Relaxed crystal structures

Cu2SiTe3 (Cc), relaxed in HSEsol:
{"group": "Cc", "cell": {"a": 7.17, "b": 12.513, "c": 7.162, "beta": 108.75}, "sites": [["Cu", "4a", 0, 0.086, 0], ["Cu", "4a", 0.0139, 0.2538, 0.5052], ["Si", "4a", 0.0246, 0.4156, 0.0216], ["Te", "4a", 0.3829, 0.0823, 0.1385], ["Te", "4a", 0.3873, 0.2459, 0.6322], ["Te", "4a", 0.3901, 0.4153, 0.1249]]}
